Relaxed surfaces of Ti2SiC (P63/mmc)

Miller indices refer to the conventional cell with roughly a = 3.0 Å, c = 12.8 Å. A slab's termination, or an adsorbate's site, needn't be the most stable one. Unless it was free, the lattice is the bulk crystal's, which may come from another functional.

A (0001) slab (4 C, 4 Si and 8 Ti atoms), relaxed in r2SCAN with the first 6 atoms held:
16
Lattice="3.0456 0 0 0 5.2751 0 0 0 25.4788" pbc="T T F"
C 0 0 10.551
C 1.523 2.638 10.551
Ti 0 1.758 11.726
Ti 1.523 4.396 11.726
Si 1.523 0.879 13.752
Si 0 3.517 13.752
Si 0 1.985 7.263
Si 1.523 3.874 7.305
Ti 1.523 0.893 9.304
Ti 0 3.517 9.452
Ti 0 1.761 15.791
Ti 1.523 4.399 15.792
C 0 0.003 16.994
C 1.523 2.64 16.993
Ti 1.523 0.882 18.104
Ti 0 3.518 18.103

A (0001) slab (4 C, 4 Si and 8 Ti atoms), relaxed in r2SCAN with the first 10 atoms held:
16
Lattice="3.0456 0 0 0 5.2751 0 0 0 25.4788" pbc="T T F"
Ti 1.523 0.882 6.125
Ti 0 3.518 6.126
C 0 0.003 7.235
C 1.523 2.64 7.236
Ti 0 1.761 8.438
Ti 1.523 4.399 8.436
Si 1.523 0.879 10.476
Si 0 3.517 10.476
Ti 0 1.758 12.502
Ti 1.523 4.396 12.502
C 0 0.017 13.717
C 1.523 2.619 13.654
Ti 0 3.51 14.77
Ti 1.523 0.895 14.934
Si 1.523 3.868 16.912
Si 0 1.985 16.971

A (0001) slab with Cl added as an adsorbate (8 C, 1 Cl, 8 Si and 16 Ti atoms), relaxed in r2SCAN with the first 20 atoms held:
33
Lattice="3.0456 5.2751 0 -3.0456 5.2751 0 0 0 25.4788" pbc="T T F"
Si 0 1.985 6.013
Si 0 7.26 6.013
Si -1.523 3.874 6.055
Si 1.523 3.874 6.055
Ti -1.523 6.168 8.054
Ti 1.523 6.168 8.054
Ti 0 3.517 8.202
Ti 0 8.792 8.202
C 0 0 9.301
C -1.523 2.638 9.301
C 1.523 2.638 9.301
C 0 5.275 9.301
Ti 0 1.758 10.476
Ti -1.523 4.396 10.476
Ti 1.523 4.396 10.476
Ti 0 7.033 10.476
Si 0 3.517 12.502
Si -1.523 6.154 12.502
Si 1.523 6.154 12.502
Si 0 8.792 12.502
Ti 0 1.754 14.531
Ti -1.527 4.399 14.532
Ti 1.527 4.398 14.532
Ti 0 7.034 14.551
C 0 0 15.699
C 0 5.277 15.746
C -1.521 7.913 15.746
C 1.521 7.913 15.746
Ti 0 3.516 16.825
Ti -1.55 6.141 16.855
Ti 1.55 6.141 16.855
Ti 0 8.823 16.855
Cl 0 7.033 18.629

A (0001) slab with Cl added as an adsorbate (8 C, 1 Cl, 8 Si and 16 Ti atoms), relaxed in r2SCAN with the first 20 atoms held:
33
Lattice="3.0456 5.2751 0 -3.0456 5.2751 0 0 0 25.4788" pbc="T T F"
Si 0 1.985 6.013
Si 0 7.26 6.013
Si -1.523 3.874 6.055
Si 1.523 3.874 6.055
Ti -1.523 6.168 8.054
Ti 1.523 6.168 8.054
Ti 0 3.517 8.202
Ti 0 8.792 8.202
C 0 0 9.301
C -1.523 2.638 9.301
C 1.523 2.638 9.301
C 0 5.275 9.301
Ti 0 1.758 10.476
Ti -1.523 4.396 10.476
Ti 1.523 4.396 10.476
Ti 0 7.033 10.476
Si 0 3.517 12.502
Si -1.523 6.154 12.502
Si 1.523 6.154 12.502
Si 0 8.792 12.502
Ti -0.002 1.759 14.538
Ti 1.523 4.399 14.538
Ti 0.002 7.034 14.538
Ti -1.523 4.397 14.563
C 1.523 2.639 15.688
C 0.004 5.278 15.752
C 3.042 5.278 15.752
C 1.523 7.911 15.753
Ti 1.523 6.155 16.805
Ti 0.014 3.51 16.859
Ti -1.523 6.172 16.859
Ti -0.014 8.785 16.859
Cl -1.523 7.902 18.699

A (0001) slab with OH added as an adsorbate (8 C, 1 H, 1 O, 8 Si and 16 Ti atoms), relaxed in r2SCAN with the first 20 atoms held:
34
Lattice="3.0456 5.2751 0 -3.0456 5.2751 0 0 0 25.4788" pbc="T T F"
Si 0 1.985 6.013
Si 0 7.26 6.013
Si -1.523 3.874 6.055
Si 1.523 3.874 6.055
Ti -1.523 6.168 8.054
Ti 1.523 6.168 8.054
Ti 0 3.517 8.202
Ti 0 8.792 8.202
C 0 0 9.301
C -1.523 2.638 9.301
C 1.523 2.638 9.301
C 0 5.275 9.301
Ti 0 1.758 10.476
Ti -1.523 4.396 10.476
Ti 1.523 4.396 10.476
Ti 0 7.033 10.476
Si 0 3.517 12.502
Si -1.523 6.154 12.502
Si 1.523 6.154 12.502
Si 0 8.792 12.502
Ti 0 1.758 14.533
Ti -1.51 4.403 14.537
Ti 1.511 4.403 14.536
Ti 0 7.02 14.536
C 0 0.002 15.726
C -1.521 2.637 15.725
C 1.521 2.637 15.725
C 0 5.275 15.741
Ti 0 8.791 16.811
Ti 0 3.499 16.871
Ti -1.538 6.165 16.871
Ti 1.538 6.164 16.871
O 0 1.758 18.117
H 0.003 1.758 19.078

A (0001) slab with OH added as an adsorbate (8 C, 1 H, 1 O, 8 Si and 16 Ti atoms), relaxed in r2SCAN with the first 20 atoms held:
34
Lattice="3.0456 5.2751 0 -3.0456 5.2751 0 0 0 25.4788" pbc="T T F"
Si 0 1.985 6.013
Si 0 7.26 6.013
Si -1.523 3.874 6.055
Si 1.523 3.874 6.055
Ti -1.523 6.168 8.054
Ti 1.523 6.168 8.054
Ti 0 3.517 8.202
Ti 0 8.792 8.202
C 0 0 9.301
C -1.523 2.638 9.301
C 1.523 2.638 9.301
C 0 5.275 9.301
Ti 0 1.758 10.476
Ti -1.523 4.396 10.476
Ti 1.523 4.396 10.476
Ti 0 7.033 10.476
Si 0 3.517 12.502
Si -1.523 6.154 12.502
Si 1.523 6.154 12.502
Si 0 8.792 12.502
Ti -0.003 1.758 14.534
Ti 1.523 4.4 14.534
Ti 0.004 7.033 14.534
Ti -1.522 4.397 14.59
C 1.523 2.639 15.645
C 0.007 5.279 15.754
C 3.04 5.279 15.754
C 1.523 7.907 15.757
Ti 1.523 6.152 16.798
Ti 0.041 3.495 16.882
Ti -1.522 6.203 16.882
Ti -0.041 8.77 16.882
O -1.523 7.903 18.186
H -1.523 7.9 19.148
